Relaxed structures: Pm-3m ZrRh3(100) on Fm-3m TaN(100)

5 cells of ZrRh3(100) on 8 of TaN(100), with [02-1] along [001]; the film is strained by +0.1% and +0.1% in the plane and +0.0% along its normal. The learned potential PET-MAD placed the film on the substrate, for up to three pairs of terminations. DFT then relaxed up to 6 Å on each side of the interface, with the rest of the substrate held and the rest of the film rigid, and the same atoms of each slab alone.

The interface (48 N, 45 Rh, 48 Ta and 15 Zr atoms), relaxed in r2SCAN+rVV10:
156
Lattice="6.2063 6.2063 0 -6.2063 6.2063 0 0 0 38.4" pbc="T T F"
N -0.277 3.003 7.454
N 2.826 3.003 7.454
N -3.381 6.106 7.454
N -0.277 6.106 7.454
N 2.826 6.106 7.454
N 5.929 6.106 7.454
N -0.277 9.209 7.454
N 2.826 9.209 7.454
Ta 1.272 1.448 7.815
Ta -1.831 4.551 7.815
Ta 1.272 4.551 7.815
Ta 4.376 4.551 7.815
Ta -1.831 7.654 7.815
Ta 1.272 7.654 7.815
Ta 4.376 7.654 7.815
Ta 1.272 10.757 7.815
Ta -0.238 3.025 9.741
Ta 2.865 3.025 9.741
Ta -3.341 6.128 9.741
Ta -0.238 6.128 9.741
Ta 2.865 6.128 9.741
Ta 5.969 6.128 9.741
Ta -0.238 9.231 9.741
Ta 2.865 9.231 9.741
N 1.314 1.476 9.992
N -1.789 4.58 9.992
N 1.314 4.58 9.992
N 4.418 4.579 9.992
N -1.789 7.683 9.992
N 1.314 7.683 9.992
N 4.418 7.683 9.992
N 1.314 10.786 9.992
N -0.301 3.011 11.995
N 2.802 3.011 11.995
N -3.404 6.114 11.995
N -0.301 6.114 11.995
N 2.802 6.114 11.995
N 5.905 6.114 11.995
N -0.301 9.217 11.995
N 2.802 9.217 11.995
Ta 1.259 1.462 12.207
Ta -1.844 4.565 12.207
Ta 1.259 4.565 12.207
Ta 4.362 4.565 12.207
Ta -1.844 7.668 12.207
Ta 1.259 7.668 12.207
Ta 4.362 7.668 12.207
Ta 1.259 10.771 12.207
Ta -0.081 3.015 14.231
Ta -3.375 5.918 14.247
Ta 2.633 3.025 14.33
N -1.596 4.55 14.306
N 1.255 4.808 14.281
Ta 3.015 6.108 14.287
Ta 5.715 6.131 14.271
Ta -0.292 6.322 14.28
N -4.924 7.432 14.27
N -2.069 7.692 14.266
N 1.507 7.652 14.259
N 4.356 7.911 14.261
Ta -0.26 9.027 14.259
Ta 2.814 9.409 14.33
N -1.817 10.534 14.291
N 1.029 10.794 14.276
Ta 1.259 1.56 16.365
Ta 1.321 4.472 16.381
Ta -1.95 4.568 16.392
Ta 4.286 4.614 16.386
Ta -1.788 7.648 16.367
Ta 4.37 7.607 16.364
Ta 1.21 7.73 16.37
Ta 1.348 10.71 16.376
N -0.327 3.042 16.535
N -3.43 6.148 16.533
N -0.268 6.087 16.515
N 5.932 6.085 16.512
N -0.335 9.255 16.541
N 2.863 2.969 16.629
N 2.761 6.154 16.56
N 2.85 9.167 16.619
N 1.229 1.472 18.456
N 1.274 4.581 18.504
N -1.855 7.624 18.48
N 4.343 7.606 18.477
N 1.203 7.695 18.471
N 1.282 10.801 18.48
N -1.818 4.547 18.574
N 4.387 4.532 18.561
Ta -0.323 6.166 18.939
Ta -0.209 3.023 18.983
Ta -3.466 6.11 18.978
Ta 2.737 6.106 18.965
Ta 5.897 6.174 18.95
Ta -0.209 9.284 19.013
Ta 2.884 2.932 19.093
Ta 2.89 9.139 19.08
Rh -2.245 4.739 20.811
Rh 3.92 4.726 20.837
Rh -1.041 2.202 21.097
Rh 1.406 3.484 21.08
Rh 2.699 7.234 21.141
Rh -3.533 7.26 21.136
Rh -1.09 8.379 21.086
Rh 1.384 9.634 21.09
Rh 0.268 5.967 21.204
Rh 0.257 12.11 21.2
Rh 0.81 1.616 23.021
Rh -2.873 2.893 23.017
Rh 2.111 5.312 23.014
Rh -1.669 6.537 23.015
Rh -0.466 10.286 23.021
Zr -0.461 4.069 23.097
Zr -4.069 5.294 23.102
Zr 4.521 6.536 23.097
Zr 0.821 7.868 23.106
Zr -2.895 9.111 23.113
Rh -1.035 2.223 25.01
Rh 1.44 3.472 25.015
Rh -2.277 4.709 25.035
Rh 3.928 4.712 25.035
Rh 0.212 5.947 24.988
Rh -3.526 7.199 25.004
Rh 2.688 7.203 25.005
Rh -1.049 8.424 25.018
Rh 1.439 9.678 25.02
Rh 0.212 12.155 24.978
Rh 0.823 1.607 26.97
Zr -0.421 4.09 26.951
Zr -4.145 5.332 26.951
Rh 2.064 5.331 26.97
Rh -1.659 6.572 26.97
Zr 4.544 6.573 26.951
Zr 0.82 7.814 26.951
Zr -2.904 9.055 26.951
Rh 3.306 9.055 26.97
Rh -0.418 10.296 26.97
Rh -1.04 2.227 28.935
Rh 1.442 3.468 28.935
Rh -2.282 4.709 28.935
Rh 3.925 4.709 28.935
Rh 0.201 5.951 28.935
Rh -3.522 7.192 28.935
Rh 2.683 7.192 28.935
Rh -1.041 8.433 28.935
Rh 1.443 9.675 28.935
Rh 0.201 12.157 28.935
Zr -0.421 4.09 30.776
Zr -4.145 5.332 30.776
Zr 4.544 6.573 30.776
Zr 0.82 7.814 30.776
Zr -2.903 9.055 30.776
Rh 0.825 1.606 30.851
Rh 2.066 5.329 30.851
Rh -1.658 6.571 30.851
Rh 3.307 9.053 30.851
Rh -0.416 10.294 30.851

The strained slab of Pm-3m ZrRh3(100) alone (45 Rh and 15 Zr atoms), relaxed in r2SCAN+rVV10:
60
Lattice="6.2063 6.2063 0 -6.2063 6.2063 0 0 0 23.04" pbc="T T F"
Rh -1.288 2.357 6.677
Rh 1.195 3.599 6.677
Rh -2.529 4.84 6.677
Rh 3.678 4.84 6.677
Rh -0.046 6.081 6.677
Rh -3.77 7.323 6.677
Rh 2.436 7.323 6.677
Rh -1.288 8.564 6.677
Rh 1.195 9.805 6.677
Rh -0.046 12.288 6.677
Zr -0.667 4.22 8.51
Zr -4.391 5.461 8.51
Zr 4.298 6.702 8.51
Zr 0.574 7.943 8.51
Zr -3.15 9.185 8.51
Rh 0.574 1.737 8.575
Rh 1.815 5.461 8.575
Rh -1.908 6.702 8.575
Rh 3.057 9.185 8.575
Rh -0.667 10.426 8.575
Rh -1.288 2.358 10.489
Rh 1.195 3.599 10.489
Rh -2.529 4.84 10.489
Rh 3.677 4.84 10.489
Rh -0.046 6.081 10.489
Rh -3.77 7.323 10.489
Rh 2.436 7.323 10.489
Rh -1.288 8.564 10.489
Rh 1.195 9.805 10.489
Rh -0.047 12.288 10.489
Rh 0.575 1.737 12.449
Zr -0.669 4.22 12.43
Zr -4.393 5.462 12.43
Rh 1.817 5.461 12.449
Rh -1.907 6.702 12.449
Zr 4.296 6.703 12.43
Zr 0.572 7.944 12.43
Zr -3.151 9.185 12.43
Rh 3.058 9.185 12.449
Rh -0.666 10.426 12.449
Rh -1.288 2.357 14.414
Rh 1.194 3.598 14.413
Rh -2.53 4.839 14.413
Rh 3.678 4.839 14.414
Rh -0.046 6.081 14.414
Rh -3.77 7.322 14.414
Rh 2.435 7.322 14.413
Rh -1.288 8.563 14.413
Rh 1.195 9.805 14.414
Rh -0.047 12.287 14.413
Rh 0.577 1.736 16.329
Zr -0.668 4.22 16.254
Zr -4.392 5.461 16.254
Rh 1.819 5.459 16.329
Rh -1.905 6.701 16.329
Zr 4.296 6.703 16.254
Zr 0.573 7.944 16.254
Zr -3.151 9.185 16.254
Rh 3.06 9.183 16.329
Rh -0.664 10.424 16.329

The interface (48 N, 45 Rh, 48 Ta and 15 Zr atoms), relaxed in r2SCAN+rVV10:
156
Lattice="6.2063 6.2063 0 -6.2063 6.2063 0 0 0 38.4" pbc="T T F"
N -0.277 3.003 7.523
N 2.826 3.003 7.523
N -3.381 6.106 7.523
N -0.277 6.106 7.523
N 2.826 6.106 7.523
N 5.929 6.106 7.523
N -0.277 9.209 7.523
N 2.826 9.209 7.523
Ta 1.272 1.448 7.884
Ta -1.831 4.551 7.884
Ta 1.272 4.551 7.884
Ta 4.376 4.551 7.884
Ta -1.831 7.654 7.884
Ta 1.272 7.654 7.884
Ta 4.376 7.654 7.884
Ta 1.272 10.757 7.884
Ta -0.238 3.025 9.81
Ta 2.865 3.025 9.81
Ta -3.341 6.128 9.81
Ta -0.238 6.128 9.81
Ta 2.865 6.128 9.81
Ta 5.969 6.128 9.81
Ta -0.238 9.231 9.81
Ta 2.865 9.231 9.81
N 1.314 1.476 10.061
N -1.789 4.58 10.061
N 1.314 4.58 10.061
N 4.418 4.579 10.061
N -1.789 7.683 10.061
N 1.314 7.683 10.061
N 4.418 7.683 10.061
N 1.314 10.786 10.061
N -0.301 3.011 12.064
N 2.802 3.011 12.064
N -3.404 6.114 12.064
N -0.301 6.114 12.064
N 2.802 6.114 12.064
N 5.905 6.114 12.064
N -0.301 9.217 12.064
N 2.802 9.217 12.064
Ta 1.259 1.462 12.276
Ta -1.844 4.565 12.276
Ta 1.259 4.565 12.276
Ta 4.362 4.565 12.276
Ta -1.844 7.668 12.276
Ta 1.259 7.668 12.276
Ta 4.362 7.668 12.276
Ta 1.259 10.771 12.276
N 1.353 1.67 14.339
Ta -0.388 3.065 14.259
Ta 3.034 3.071 14.317
Ta -3.445 6.133 14.288
Ta -0.112 6.11 14.293
Ta 2.671 6.193 14.307
Ta 6.094 6.212 14.287
N 1.242 7.905 14.343
Ta -0.449 9.298 14.325
Ta 2.938 9.332 14.257
N 4.388 4.838 14.407
N 1.33 4.444 14.497
N -1.784 7.543 14.48
N 4.367 7.634 14.5
N 1.252 10.713 14.521
N -1.792 4.702 14.57
Ta 1.241 1.415 16.448
Ta 1.294 7.551 16.438
N 2.755 3.031 16.508
N -0.241 3.063 16.488
Ta 4.396 4.496 16.503
N -3.375 6.132 16.535
N -0.317 6.128 16.528
N 5.966 6.055 16.513
N 2.937 6.152 16.511
N -0.225 9.165 16.523
N 2.843 9.194 16.488
Ta 1.279 4.611 16.71
Ta -1.823 7.705 16.711
Ta -1.82 4.573 16.81
Ta 4.428 7.712 16.752
Ta 1.326 10.761 16.76
N 1.293 1.501 18.498
N 1.301 7.691 18.493
N 4.419 4.616 18.72
Ta 2.61 5.921 18.735
Ta -3.129 9.034 18.74
Ta -0.315 3.013 18.805
Ta -0.215 6.112 18.816
Ta -3.333 6.189 18.818
Ta 5.73 6.414 18.759
Ta 2.814 9.306 18.807
Ta -0.016 9.47 18.76
N 1.325 4.274 18.905
N -1.487 7.728 18.913
N 4.062 7.661 18.958
N 1.244 11.134 18.968
N -1.812 4.613 19.077
Rh 4.381 4.596 20.801
Rh -0.455 2.066 21.244
Rh 0.719 5.972 21.246
Rh -3.193 7.147 21.244
Rh 1.844 9.444 21.241
Zr 1.776 3.532 21.265
Zr -1.818 4.609 21.267
Zr -5.424 5.683 21.273
Zr 3.304 7.21 21.267
Zr -0.753 8.203 21.271
Rh 2.589 5.253 23.127
Rh 5.03 6.4 23.127
Rh -2.473 9.017 23.128
Rh -0.029 10.163 23.13
Rh 1.279 1.506 23.183
Rh -2.409 2.746 23.166
Rh 0.038 4.02 23.167
Rh -3.681 5.194 23.17
Rh -1.232 6.466 23.17
Rh 1.282 7.712 23.179
Rh -0.563 2.112 25.131
Zr 1.9 3.378 25.117
Zr -1.822 4.607 25.133
Rh 4.384 4.608 25.137
Zr -5.546 5.837 25.116
Rh 0.674 5.867 25.13
Rh -3.083 7.101 25.129
Zr 3.155 7.091 25.115
Zr -0.593 8.33 25.118
Rh 1.889 9.554 25.13
Rh 1.281 1.504 27.072
Rh -2.442 2.745 27.072
Rh 0.039 3.986 27.072
Rh -3.684 5.227 27.072
Rh 2.523 5.228 27.072
Rh -1.201 6.469 27.072
Rh 5.004 6.469 27.072
Rh 1.281 7.71 27.072
Rh -2.443 8.951 27.072
Rh 0.04 10.193 27.072
Rh -0.58 2.125 29.042
Zr 1.902 3.368 29.015
Zr -1.821 4.61 29.015
Rh 4.385 4.608 29.042
Rh 0.661 5.849 29.042
Zr -5.545 5.851 29.015
Rh -3.063 7.09 29.042
Zr 3.143 7.092 29.015
Zr -0.58 8.333 29.015
Rh 1.902 9.573 29.042
Rh 1.284 1.504 30.86
Rh -2.44 2.746 30.86
Rh 0.041 3.984 30.861
Rh -3.683 5.225 30.861
Rh 2.525 5.228 30.86
Rh -1.199 6.469 30.86
Rh 5.006 6.466 30.861
Rh 1.282 7.707 30.861
Rh -2.441 8.949 30.861
Rh 0.043 10.193 30.86

The strained slab of Pm-3m ZrRh3(100) alone (45 Rh and 15 Zr atoms), relaxed in r2SCAN+rVV10:
60
Lattice="6.2063 6.2063 0 -6.2063 6.2063 0 0 0 23.04" pbc="T T F"
Rh -0.58 2.131 6.712
Rh 4.385 4.614 6.712
Rh 0.661 5.855 6.712
Rh -3.063 7.096 6.712
Rh 1.902 9.579 6.712
Zr 1.901 3.372 6.765
Zr -1.822 4.614 6.765
Zr -5.546 5.855 6.765
Zr 3.143 7.096 6.765
Zr -0.581 8.338 6.765
Rh 1.281 1.51 8.622
Rh -2.442 2.752 8.622
Rh 0.04 3.993 8.622
Rh -3.684 5.234 8.622
Rh 2.523 5.234 8.622
Rh -1.201 6.475 8.622
Rh 5.005 6.475 8.622
Rh 1.281 7.717 8.622
Rh -2.443 8.958 8.622
Rh 0.04 10.199 8.622
Rh -0.581 2.131 10.611
Zr 1.902 3.373 10.577
Zr -1.822 4.614 10.577
Rh 4.384 4.613 10.611
Zr -5.546 5.855 10.577
Rh 0.66 5.855 10.611
Rh -3.063 7.096 10.611
Zr 3.143 7.096 10.577
Zr -0.581 8.338 10.577
Rh 1.902 9.578 10.611
Rh 1.281 1.511 12.539
Rh -2.442 2.752 12.539
Rh 0.039 3.993 12.54
Rh -3.684 5.234 12.54
Rh 2.523 5.234 12.539
Rh -1.201 6.476 12.539
Rh 5.005 6.475 12.54
Rh 1.281 7.716 12.54
Rh -2.443 8.958 12.54
Rh 0.04 10.2 12.539
Rh -0.58 2.132 14.51
Zr 1.902 3.375 14.483
Zr -1.821 4.616 14.483
Rh 4.385 4.614 14.51
Zr -5.545 5.857 14.483
Rh 0.661 5.856 14.51
Rh -3.063 7.097 14.51
Zr 3.144 7.099 14.483
Zr -0.58 8.34 14.483
Rh 1.902 9.579 14.51
Rh 1.284 1.511 16.327
Rh -2.44 2.752 16.327
Rh 0.041 3.99 16.328
Rh -3.683 5.231 16.328
Rh 2.525 5.235 16.327
Rh -1.199 6.476 16.327
Rh 5.006 6.473 16.328
Rh 1.282 7.714 16.328
Rh -2.441 8.955 16.328
Rh 0.043 10.2 16.327
